Relaxed structures: amorphous SiO2/HfO2 with an oxide layer of 50% Sc and 50% Ti

Each slab has the added oxide between SiO2 below and HfO2 above. Learned potentials melted, quenched and relaxed it. DFT then relaxed only its middle, for up to 12 steps.

A slab (Hf24O110Sc4Si24Ti4), relaxed in r2SCAN:
166
Lattice="10.5 0 0 0 10.5 0 0 0 29" pbc="T T F"
O 6.674 5.241 5.333
O 9.338 4.465 5.473
O 5.724 2.921 5.577
O 8.583 6.984 5.562
O 5.652 0.36 5.706
O 0.932 2.723 5.849
O 3.814 4.537 5.788
O 0.122 8.522 5.804
O 7.84 9.416 5.801
O 1.144 0.239 6.047
Si 5.435 4.437 6.032
Si 8.158 5.497 5.962
O 5.369 8.294 5.953
O 3.397 1.702 6.14
O 3.029 6.829 6.169
Si 9.041 8.372 6.218
Si 5.002 1.686 6.323
Si 0.051 3.935 6.427
Si 6.322 9.556 6.367
Si 1.845 1.586 6.55
O 1.177 5.092 6.649
O 2.973 9.179 6.694
Si 1.333 9.261 6.651
Si 2.759 5.348 6.75
Si 4.019 7.942 6.785
O 5.596 4.886 7.594
O 8.157 5.403 7.59
O 9.838 3.473 7.822
O 8.956 8.503 7.84
O 5.412 1.902 7.868
O 6.14 9.698 7.984
O 1.737 1.59 8.169
O 4.577 7.365 8.221
O 0.969 8.95 8.208
O 3.217 5.222 8.333
Si 8.679 4.283 8.64
Si 4.744 5.787 8.647
O 9.903 0.354 8.902
Si 9.995 9.21 8.853
O 7.448 3.324 9.098
Si 6.288 2.221 9.2
Si 0.754 1.187 9.402
Si 6.019 9.962 9.571
O 6.9 0.82 9.756
O 9.325 5.081 9.869
O 5.361 5.632 10.101
O 0.593 2.521 10.307
O 9.629 8.522 10.253
O 4.551 10.293 10.279
O 1.397 0.08 10.421
O 5.332 2.797 10.359
O 6.602 8.725 10.437
Si 9.13 5.149 11.472
Si 5.942 5.506 11.605
O 7.519 5.188 11.708
Si 9.555 8.184 11.823
Si 0.646 2.877 11.914
Si 4.258 10.494 11.891
Si 5.46 2.724 11.975
O 9.78 6.566 11.999
Si 6.473 8.433 12.045
Si 1.238 10.401 12.027
O 9.777 3.791 12.076
O 5.725 6.983 12.246
O 4.419 1.538 12.38
O 5.135 4.308 12.395
O 0.212 9.175 12.441
O 2.788 10.021 12.438
O 1.814 3.763 12.549
O 8.061 8.474 12.512
O 0.668 1.338 12.604
O 6.899 2.358 12.609
O 5.388 9.531 12.615
O 2.201 6.969 14.128
Sc 2.362 4.806 14.167
Ti 7.672 2.718 14.274
O 8.737 4.2 14.372
O 6.108 7.966 14.64
Sc 4.128 7.721 14.651
O 8.777 1.586 15.087
O 4.235 5.666 15.103
O 9.653 6.984 15.056
O 6.262 3.102 15.329
O 3.293 3.255 15.26
O 0.568 9.274 15.278
O 0.837 5.051 15.387
Ti 0.965 7.567 15.38
Hf 7.702 7.727 15.628
Ti 9.545 5.108 15.651
Ti 4.728 4.068 15.798
O 3.208 8.933 15.812
Sc 9.975 0.263 15.946
O 7.769 5.807 16.19
O 8.388 9.513 16.158
O 1.345 7.264 17.262
O 1.392 0.643 17.432
O 4.209 4.286 17.619
O 9.421 4.3 17.557
O 6.733 7.776 17.596
O 3.979 0.651 17.732
Hf 2.835 9.485 17.668
O 6.785 0.697 17.838
O 1.664 4.1 17.847
O 9.31 0.722 17.855
O 6.857 4.084 17.945
O 3.882 7.561 17.886
O 9.162 7.611 17.905
Sc 2.638 2.308 18.004
Hf 2.696 5.844 18.107
Hf 7.869 2.37 18.219
Hf 7.896 5.893 18.213
Hf 7.94 9.476 18.189
O 1.283 9.26 19.147
Hf 0.248 0.558 19.267
Hf 5.284 0.646 19.287
Hf 0.183 4.109 19.256
Hf 5.353 4.116 19.348
Hf 0.108 7.609 19.259
Hf 5.296 7.712 19.282
O 1.235 2.287 19.5
O 1.263 5.946 19.527
O 6.404 5.979 19.545
O 6.463 9.385 19.579
O 3.966 2.444 19.666
O 6.491 2.357 19.677
O 9.205 2.518 19.709
O 3.95 9.423 19.674
O 3.915 5.78 19.753
O 9.247 5.797 19.76
O 9.283 9.426 19.76
O 5.115 0.631 21.403
O 10.367 0.639 21.407
O 5.109 4.134 21.398
O 10.36 4.148 21.404
O 5.117 7.629 21.406
O 10.368 7.653 21.415
O 2.586 0.637 21.599
O 7.836 0.638 21.603
O 2.58 4.137 21.591
O 7.832 4.144 21.598
O 2.587 7.64 21.602
O 7.838 7.642 21.61
Hf 3.696 2.388 21.88
Hf 8.946 2.393 21.884
Hf 3.7 5.886 21.881
Hf 8.95 5.892 21.894
Hf 3.701 9.388 21.886
Hf 8.954 9.393 21.898
Hf 1.113 0.641 22.992
Hf 6.362 0.636 22.991
Hf 1.112 4.141 22.987
Hf 6.358 4.136 22.986
Hf 1.118 7.642 22.997
Hf 6.363 7.635 22.994
O 2.256 2.392 23.409
O 5.061 2.387 23.356
O 7.503 2.389 23.409
O 10.312 2.4 23.358
O 2.262 5.887 23.409
O 5.065 5.88 23.359
O 7.508 5.885 23.418
O 10.319 5.896 23.367
O 2.261 9.393 23.415
O 5.066 9.384 23.364
O 7.508 9.389 23.42
O 10.318 9.4 23.378

A slab (Hf24O110Sc4Si24Ti4), relaxed in r2SCAN:
166
Lattice="10.5 0 0 0 10.5 0 0 0 29" pbc="T T F"
O 9.456 5.36 5.347
O 4.896 7.964 5.343
O 6.75 5.894 5.369
O 4.37 0.25 5.644
O 0.571 7.324 5.644
O 1.628 4.806 5.73
O 2.514 9.02 5.745
O 4.18 5.397 5.801
Si 5.356 6.507 5.962
O 6.089 2.103 6.11
O 3.513 2.834 6.088
Si 0.357 5.767 6.083
Si 4.083 9.208 6.067
O 0.042 10.028 6.098
Si 8.049 5.33 6.174
Si 1.043 8.726 6.304
Si 3.06 4.377 6.402
Si 4.574 1.642 6.462
O 7.927 3.803 6.682
O 8.487 1.21 6.879
Si 7.349 2.369 7.091
Si 9.803 0.37 7.301
O 8.207 6.273 7.494
O 5.62 6.753 7.545
O 4.476 9.098 7.648
O 0.142 5.611 7.703
O 1.114 8.47 7.896
O 0.369 1.413 8.006
O 2.906 4.525 8.025
O 4.504 1.344 8.066
O 9.441 9.755 8.43
Si 4.758 7.742 8.482
O 6.78 2.412 8.627
Si 9.351 6.058 8.608
O 3.315 7.041 8.649
Si 0.017 8.71 9.054
Si 3.037 5.586 9.237
Si 5.489 1.722 9.287
O 9.633 7.417 9.387
Si 0.523 1.714 9.652
O 0.732 3.303 9.677
O 8.953 5.026 9.782
O 5.661 8.077 9.77
O 5.981 0.322 9.918
O 1.67 5.672 10.104
O 4.222 5.161 10.268
O 1.823 0.998 10.378
O 4.846 2.683 10.398
O 3.701 9.582 10.381
O 0.631 9.073 10.473
Si 5.322 9.482 10.521
O 9.669 1.48 10.582
Si 1.232 4.301 10.831
Si 2.862 0.124 11.315
Si 4.13 3.862 11.273
Si 8.955 4.927 11.41
O 2.522 3.599 11.491
O 8.28 3.5 11.764
Si 8.805 1.975 11.896
O 0.045 4.633 11.893
O 6.001 9.304 11.961
O 4.053 0.86 12.13
Si 0.623 9.044 12.084
O 8.278 6.178 12.15
O 7.474 1.155 12.29
O 2.051 9.74 12.421
O 9.922 9.976 12.64
O 4.726 4.1 12.726
Sc 6.753 7.508 12.683
O 0.483 7.627 12.842
Ti 5.768 0.716 12.922
O 9.879 1.956 13.234
O 5.164 7.187 13.685
Si 10.048 0.432 13.97
Ti 9.726 7.099 14.118
O 8.066 8.042 14.102
O 5.262 2.016 14.159
Sc 0.366 3.666 14.422
O 2.358 3.811 14.385
O 5.833 10.096 14.365
Ti 4.123 3.734 14.507
O 9.901 5.408 14.51
O 0.902 0.187 14.75
O 8.792 0.186 14.91
Si 4.871 6.879 15.244
O 4.781 5.234 15.32
Sc 1.961 9.202 15.544
Hf 7.422 9.494 15.553
Ti 4.918 0.882 15.713
O 10.405 7.912 15.663
O 3.489 10.347 15.722
O 3.452 7.484 15.888
O 6.188 7.597 16.019
O 10.351 2.912 16.118
O 4.064 2.578 16.206
O 6.627 0.678 16.464
O 8.177 8.962 17.409
O 1.604 8.795 17.53
Hf 10.183 7.609 17.662
O 1.397 0.893 17.782
O 1.283 6.301 17.833
O 8.471 6.412 17.826
O 4.755 0.771 17.882
Hf 10.349 2.238 17.925
O 4.938 6.157 17.895
Hf 3.146 2.052 17.959
Hf 3.201 7.419 18.042
O 4.855 8.633 17.969
O 8.502 1.364 18.074
Sc 6.494 2.013 18.147
Hf 6.605 7.551 18.071
O 1.733 3.411 18.371
O 6.92 3.931 18.756
O 4.49 3.139 18.941
O 9.914 3.837 19.106
O 10.098 8.975 19.165
Hf 1.405 10.061 19.334
Hf 8.424 10.241 19.295
Hf 5.091 4.9 19.384
Hf 1.225 5.031 19.369
Hf 8.421 5.115 19.372
Hf 4.845 9.992 19.426
O 6.754 8.985 19.539
O 3.046 8.792 19.633
O 3.134 5.935 19.732
O 3.085 0.893 19.826
O 6.595 0.966 19.839
O 10.244 0.913 19.868
O 6.679 6.276 19.858
O 10.141 6.286 19.877
O 1.396 5.029 21.497
O 4.903 5.029 21.499
O 8.397 5.026 21.501
O 1.396 10.278 21.497
O 4.906 10.278 21.498
O 8.397 10.277 21.501
O 1.395 2.302 21.69
O 4.898 2.303 21.692
O 8.395 2.301 21.698
O 1.398 7.553 21.689
O 4.9 7.553 21.693
O 8.398 7.552 21.695
Hf 3.148 1.189 21.981
Hf 6.647 1.186 21.986
Hf 10.146 1.187 21.984
Hf 3.149 6.439 21.981
Hf 6.649 6.436 21.985
Hf 10.147 6.438 21.983
Hf 1.397 3.773 23.079
Hf 4.898 3.773 23.081
Hf 8.397 3.772 23.084
Hf 1.399 9.023 23.08
Hf 4.901 9.023 23.082
Hf 8.4 9.022 23.084
O 3.149 10.315 23.45
O 3.146 2.625 23.505
O 6.645 2.622 23.512
O 10.148 2.624 23.509
O 3.147 5.065 23.451
O 6.647 5.063 23.458
O 10.146 5.065 23.455
O 3.149 7.875 23.506
O 6.649 7.872 23.511
O 10.151 7.874 23.507
O 6.648 10.313 23.46
O 10.148 10.315 23.456

A slab (Hf24O110Sc4Si24Ti4), relaxed in r2SCAN:
166
Lattice="10.5 0 0 0 10.5 0 0 0 29" pbc="T T F"
O 3.771 7.743 5.398
O 9.585 5.311 5.502
O 9.465 2.635 5.625
O 9.933 0.17 5.676
O 1.26 6.575 5.675
O 5.697 9.625 5.679
O 1.648 9.165 5.776
O 7.476 1.032 6.039
Si 2.315 7.725 6.095
O 9.752 8.157 6.055
Si 10.224 6.617 6.24
O 6.062 6.858 6.17
Si 5.131 8.196 6.185
Si 9.016 1.282 6.393
O 4.958 1.707 6.376
Si 9.757 3.975 6.43
Si 0.182 9.459 6.392
Si 6.038 0.501 6.502
O 5.662 4.224 6.744
O 0.708 3.971 7.147
Si 4.71 3.021 7.314
O 3.136 3.356 7.342
Si 5.891 5.716 7.344
O 8.655 4.036 7.619
O 2.402 7.455 7.705
O 9.818 6.382 7.811
O 4.741 8.423 7.756
O 9.345 1.273 8.013
O 0.458 9.829 7.968
O 6.136 0.165 8.061
Si 1.774 3.389 8.212
O 4.539 5.926 8.235
O 7.151 5.95 8.332
Si 8.667 5.42 8.452
Si 3.788 7.325 8.512
O 1.317 1.88 8.643
Si 0.189 0.711 8.802
O 5.104 2.772 8.858
Si 5.585 1.184 9.246
O 2.029 4.163 9.617
O 4.344 0.364 9.869
O 8.963 5.223 10.02
O 3.525 7.782 10.045
O 6.745 1.389 10.341
O 10.478 0.362 10.35
O 4.359 5.623 11.004
O 6.322 3.909 11.169
Si 1.712 4.523 11.168
O 1.844 6.136 11.296
Si 3.307 6.829 11.323
Si 3.852 0.334 11.405
O 8.608 2.886 11.373
Si 9.209 4.38 11.368
O 2.33 10.289 11.41
Si 7.054 2.476 11.483
O 0.249 4.069 11.538
Si 0.761 10.47 11.716
O 3.989 1.908 11.841
Si 5.527 5.06 11.93
O 0.112 9.111 12.332
O 2.525 3.894 12.443
O 4.751 9.899 12.357
O 6.386 6.312 12.462
O 8.732 5.237 12.662
O 0.62 1.145 12.814
O 3.545 7.334 12.841
O 6.676 1.931 12.93
Si 3.78 3.004 12.995
O 8.321 7.92 12.975
O 4.791 4.35 13.218
Si 7.797 6.419 13.268
Si 9.517 8.891 13.518
Hf 4.525 8.867 14.022
O 8.983 10.366 13.952
Sc 7.281 0.905 14.437
Ti 10.425 1.479 14.449
O 3.895 2.337 14.421
Sc 3.367 5.866 14.499
O 2.904 9.593 14.716
O 8.8 2.326 14.822
O 0.95 2.932 14.802
O 7.606 6.083 14.835
O 10.14 8.133 14.795
O 6.091 9.757 15.01
O 4.82 7.041 15.08
Sc 8.162 4.067 15.636
O 10.009 4.971 15.62
O 1.835 6.427 15.65
O 3.11 4.335 15.873
Ti 4.776 2.949 15.998
O 6.035 4.333 15.971
O 0.409 0.576 16.074
O 6.01 1.582 16.061
Ti 1.231 4.158 16.089
Hf 10.271 6.88 16.284
Sc 6.194 6.516 16.431
Hf 2.253 9.986 16.52
O 3.343 1.138 16.738
O 8.078 0.243 16.94
Ti 6.383 10.234 16.887
O 3.519 8.503 17.198
O 8.454 6.82 17.253
O 6.195 8.422 17.313
O 8.39 3.057 17.39
O 0.946 8.259 17.442
O 0.806 2.974 17.519
Hf 9.726 1.42 17.604
O 0.835 5.559 17.747
Hf 2.589 6.675 17.813
O 4.427 3.188 17.867
O 4.617 6.29 18.015
O 5.28 10.47 18.542
Hf 3.728 1.363 18.654
O 2.355 10.384 18.72
O 10.09 0.035 18.872
O 6.737 5.192 18.927
Hf 4.754 8.518 18.896
Hf 8.162 6.753 19.204
Hf 7.948 3.585 19.277
Hf 0.855 4.108 19.256
Hf 4.735 4.516 19.289
O 2.741 5.099 19.253
Hf 0.82 9.132 19.32
O 9.379 5.107 19.444
O 9.759 2.561 19.629
O 2.737 7.83 19.608
O 2.595 2.565 19.771
O 6.13 2.776 19.764
O 6.348 7.675 19.788
O 9.783 7.811 19.757
O 4.48 3.85 21.369
O 0.975 3.85 21.375
O 7.979 3.851 21.372
O 0.98 9.101 21.385
O 4.482 9.102 21.386
O 7.983 9.104 21.387
O 0.979 1.324 21.573
O 4.479 1.322 21.572
O 7.979 1.323 21.58
O 0.981 6.575 21.573
O 4.481 6.576 21.569
O 7.98 6.578 21.574
Hf 2.729 2.44 21.855
Hf 6.229 2.438 21.857
Hf 9.729 2.441 21.861
Hf 2.731 7.692 21.866
Hf 6.23 7.693 21.866
Hf 9.731 7.694 21.867
Hf 0.979 5.104 22.959
Hf 4.479 5.103 22.954
Hf 7.978 5.102 22.957
Hf 0.979 10.357 22.968
Hf 4.479 10.357 22.969
Hf 7.979 10.355 22.972
O 2.73 3.811 23.325
O 6.228 3.809 23.326
O 9.726 3.811 23.332
O 2.729 9.063 23.339
O 6.231 9.061 23.341
O 9.732 9.063 23.343
O 2.729 1.007 23.39
O 6.226 1.004 23.393
O 9.73 1.006 23.394
O 6.227 6.25 23.387
O 2.731 6.251 23.387
O 9.729 6.251 23.387

A slab (Hf24O110Sc4Si24Ti4), relaxed in r2SCAN:
166
Lattice="10.5 0 0 0 10.5 0 0 0 29" pbc="T T F"
O 0.125 0.099 5.274
O 0.422 7.996 5.331
O 2.744 9.601 5.48
O 8.546 9.056 5.577
O 8.246 1.367 5.698
Si 1.164 9.407 5.739
O 8.871 6.288 5.841
O 7.656 3.997 5.882
Si 9.131 0.048 5.98
Si 9.46 7.758 6.061
O 4.395 0.877 6.43
O 6.388 6.367 6.417
O 4.925 8.612 6.495
Si 7.702 5.45 6.617
Si 7.792 2.586 6.688
Si 3.871 9.848 6.665
O 3.899 6.18 7.138
O 3.931 3.467 7.242
Si 5.206 7.167 7.178
O 6.352 2.299 7.341
O 1.158 9.436 7.351
Si 4.771 2.083 7.473
O 9.299 10.493 7.61
O 9.624 7.905 7.697
O 8.867 2.793 7.899
Si 3.706 4.853 8.073
O 7.91 5.144 8.222
Si 10.282 9.322 8.157
O 3.472 9.816 8.253
O 5.641 7.363 8.743
O 2.251 5.004 8.772
O 4.45 1.598 8.987
Si 8.786 3.986 9.01
Si 4.338 0.033 9.424
O 10.219 4.61 9.388
O 4.692 5.05 9.369
O 5.925 10.169 9.596
O 0.023 9.27 9.728
Si 1.229 4.747 10
Si 5.304 6.42 10.011
O 8.134 3.291 10.306
O 6.608 5.869 10.825
O 8.15 9.481 10.751
O 3.64 10.003 10.794
O 1.617 3.465 10.874
O 4.396 7.365 11.011
Si 6.751 10.198 10.998
O 1.233 6.002 11.096
Si 9.659 9.033 11.074
O 6.97 1.236 11.527
O 9.638 7.482 11.546
Si 7.977 2.485 11.686
Si 4.318 8.845 11.729
O 5.837 9.346 12.035
O 10.347 9.995 12.139
Si 0.153 6.43 12.247
Si 6.561 5.218 12.296
O 9.342 1.992 12.404
O 7.388 3.744 12.634
Sc 1.218 3.426 12.755
O 5.081 4.96 12.777
O 10.051 4.966 12.792
Si 10.361 0.793 13.075
O 1.259 1.568 13.106
O 3.491 8.791 13.12
O 7.479 6.159 13.262
O 0.702 7.126 13.599
O 7.714 9.242 14.195
O 2.458 4.086 14.279
Hf 8.599 4.697 14.319
Sc 4.065 5.411 14.364
O 9.96 0.342 14.54
O 5.168 7.398 14.546
Si 3.799 8.274 14.626
Sc 7.09 7.468 14.845
O 5.592 0.218 14.891
O 2.851 6.996 14.993
O 9.346 3.126 15.228
Si 7.057 10.148 15.339
Ti 1.011 6.753 15.403
O 9.897 5.696 15.473
O 3.54 1.628 15.809
O 7.246 5.488 15.761
O 3.62 9.402 15.78
Si 4.439 0.316 16.034
Ti 2.947 3.348 16.006
O 4.399 4.366 15.957
O 7.709 0.912 16.116
Sc 9.805 1.115 16.257
O 6.832 8.899 16.437
O 0.826 8.066 16.549
O 1.053 2.401 16.612
O 1.601 5.124 16.592
Hf 10.29 4.072 16.775
O 5.189 0.407 17.503
O 9.012 2.298 17.835
Hf 6.897 5.359 17.777
O 0.221 0.09 17.9
O 8.832 4.708 17.942
O 5.726 7.055 17.91
O 6.21 3.437 18.007
Hf 6.996 1.575 18.107
O 3.121 3.404 18.069
O 2.985 6.974 18.128
O 8.176 7.154 18.084
O 2.691 10.464 18.245
Ti 6.961 8.547 18.326
Hf 1.603 8.706 18.348
O 7.861 10.243 18.4
Ti 2.009 5.354 18.511
Hf 1.57 1.754 18.555
O 0.666 3.824 18.782
O 0.632 6.437 18.912
Hf 4.43 7.028 19.55
Hf 4.245 0.016 19.571
Hf 4.558 3.443 19.565
Hf 9.336 3.376 19.627
O 5.515 5.245 19.589
O 5.501 8.874 19.552
Hf 9.472 10.478 19.613
O 5.521 1.622 19.675
Hf 9.378 6.996 19.692
O 0.135 8.769 19.689
O 0.17 1.647 19.969
O 3.003 1.757 20.084
O 8.093 1.76 20.071
O 3.02 5.178 20.064
O 8.156 8.615 20.143
O 2.98 8.684 20.058
O 8.414 5.214 20.205
O 4.148 6.955 21.747
O 4.149 10.455 21.745
O 4.149 3.462 21.75
O 9.4 3.459 21.758
O 9.401 6.954 21.757
O 9.401 10.457 21.757
O 1.619 3.459 21.938
O 6.874 3.457 21.947
O 1.619 6.953 21.944
O 6.873 6.957 21.95
O 1.622 10.455 21.943
O 6.873 10.457 21.947
Hf 2.738 1.708 22.225
Hf 7.991 1.706 22.238
Hf 2.739 5.207 22.23
Hf 7.991 5.208 22.241
Hf 2.737 8.704 22.227
Hf 7.989 8.707 22.239
Hf 0.157 3.456 23.339
Hf 5.403 3.457 23.335
Hf 0.154 6.954 23.341
Hf 5.398 6.956 23.336
Hf 0.156 10.455 23.338
Hf 5.399 10.455 23.332
O 4.106 1.707 23.699
O 9.361 1.706 23.712
O 4.105 5.215 23.708
O 9.358 5.212 23.718
O 4.106 8.708 23.7
O 9.362 8.708 23.711
O 1.303 1.709 23.754
O 6.547 1.706 23.759
O 1.303 5.202 23.761
O 6.546 5.205 23.763
O 1.304 8.703 23.76
O 6.547 8.707 23.763

A slab (Hf24O110Sc4Si24Ti4), relaxed in r2SCAN:
166
Lattice="10.5 0 0 0 10.5 0 0 0 29" pbc="T T F"
O 7.008 1.477 5.361
O 7.602 4.289 5.394
O 7.91 9.407 5.447
O 3.692 1.853 5.561
O 8.846 6.849 5.62
O 3.615 4.779 5.662
O 2.352 7.379 5.737
O 5.194 10.15 5.765
O 0.074 8.82 5.97
Si 6.789 10.482 6.005
Si 7.038 2.917 6.131
O 2.514 9.981 6.063
Si 9.007 8.393 6.172
Si 3.836 0.393 6.315
Si 3.943 3.288 6.316
Si 7.943 5.652 6.266
Si 2.973 6.073 6.484
Si 1.629 8.667 6.458
O 6.534 6.389 6.579
O 5.534 3.272 6.672
O 1.665 5.462 7.235
O 8.116 2.613 7.297
O 2.869 3.189 7.545
O 4.109 6.675 7.49
O 8.678 5.124 7.63
O 6.96 10.434 7.626
O 0.127 3.354 7.849
O 8.649 8.45 7.771
O 3.984 0.674 7.921
Si 5.672 6.67 7.91
Si 1.584 4.051 8.014
Si 9.042 3.619 8.145
O 1.655 8.47 8.084
Si 7.398 9.168 8.546
O 6.181 8.06 8.606
O 5.913 5.393 8.878
Si 3.458 0.444 9.419
O 8.177 3.708 9.571
O 1.777 4.383 9.586
Si 2.012 8.447 9.638
O 1.933 1.03 9.676
O 3.359 9.355 9.776
O 7.922 9.553 9.998
Si 6.964 4.772 10.07
O 2.214 6.964 10.191
O 4.566 1.14 10.366
O 0.815 9.248 10.421
O 9.784 0.914 10.479
Si 0.816 0.364 10.669
Si 1.704 5.509 10.749
O 7.931 5.853 10.905
Si 8.424 0.176 11.037
O 5.853 4.239 11.098
O 0.119 5.684 11.087
O 7.119 1.115 11.292
Si 5.562 0.663 11.542
O 5.458 9.535 11.66
Si 9.236 5.965 11.856
O 2.656 5.074 11.966
O 1.305 0.598 12.205
Sc 4.607 5.11 12.367
O 9.267 7.436 12.527
O 8.834 10.022 12.453
O 4.84 7.08 12.567
Si 4.553 8.642 12.673
O 2.962 9.064 12.653
O 5.053 1.256 12.953
O 9.251 4.915 13.144
Si 9.42 8.809 13.342
Si 1.783 9.984 13.295
O 6.353 4.439 13.701
O 0.482 9.098 13.702
O 5.019 9.227 14.178
O 2.318 0.291 14.61
Sc 7.488 3.027 14.649
Ti 5.335 0.733 14.705
O 4.031 5.109 14.664
Si 9.379 5.201 14.748
O 8.564 8.748 14.722
O 7.031 1.165 14.896
O 8.004 6.02 15.109
Ti 5.747 5.25 15.15
O 0.155 6.03 15.279
O 2.836 7.583 15.343
O 4.481 2.237 15.38
O 9.247 3.694 15.428
Sc 2.152 5.58 15.427
O 1.606 3.495 15.822
Ti 4.243 8.455 15.776
Hf 2.599 1.808 15.869
O 5.648 7.139 15.901
O 6.387 3.85 16.183
Hf 7.747 7.698 16.151
O 4.73 10.288 16.372
O 1.216 1.297 17.345
Sc 0.004 3.21 17.289
O 1.911 5.744 17.4
O 9.184 8.406 17.537
O 7.341 6.135 17.599
O 9.223 1.491 17.709
O 3.64 1.867 17.679
Hf 5.25 3.156 17.746
O 1.226 8.642 17.734
O 6.577 8.691 17.702
O 4.47 5.093 17.787
O 4.056 8.355 17.774
O 6.274 1.385 17.859
O 9.753 5.026 17.886
Hf 0.244 6.809 18.017
Hf 0.042 10.295 18.067
Hf 5.465 6.84 18.233
Ti 5.43 10.255 18.215
O 1.479 3.458 18.949
O 6.802 3.542 19.007
Hf 7.901 1.681 19.211
Hf 2.791 5.104 19.163
Hf 8.175 5.103 19.21
Hf 2.48 1.757 19.277
Hf 7.93 8.531 19.322
Hf 2.636 8.588 19.252
O 1.502 10.417 19.492
O 1.515 6.823 19.578
O 4.092 10.318 19.563
O 6.812 10.283 19.561
O 4.006 3.329 19.68
O 9.187 3.281 19.739
O 4.023 6.82 19.73
O 9.358 6.9 19.667
O 9.331 10.227 19.668
O 6.714 6.932 19.802
O 2.909 1.603 21.359
O 8.159 1.586 21.359
O 2.91 5.097 21.352
O 8.159 5.087 21.353
O 2.909 8.605 21.356
O 8.159 8.589 21.357
O 5.438 5.094 21.549
O 0.188 1.596 21.555
O 5.438 1.594 21.552
O 0.188 5.094 21.555
O 0.186 8.599 21.556
O 5.438 8.597 21.55
Hf 4.323 3.344 21.838
Hf 9.574 3.343 21.84
Hf 4.326 6.846 21.834
Hf 9.576 6.843 21.84
Hf 4.322 10.346 21.841
Hf 9.572 10.346 21.843
Hf 1.659 1.599 22.946
Hf 6.908 1.589 22.943
Hf 1.664 5.096 22.941
Hf 6.911 5.089 22.939
Hf 1.661 8.599 22.943
Hf 6.909 8.589 22.942
O 8.203 3.337 23.311
O 2.957 3.352 23.314
O 2.959 6.849 23.307
O 8.208 6.833 23.312
O 8.203 10.334 23.317
O 2.954 10.35 23.316
O 0.513 3.348 23.371
O 5.762 3.342 23.366
O 0.519 6.848 23.366
O 5.766 6.842 23.363
O 5.761 10.342 23.369
O 0.512 10.351 23.372
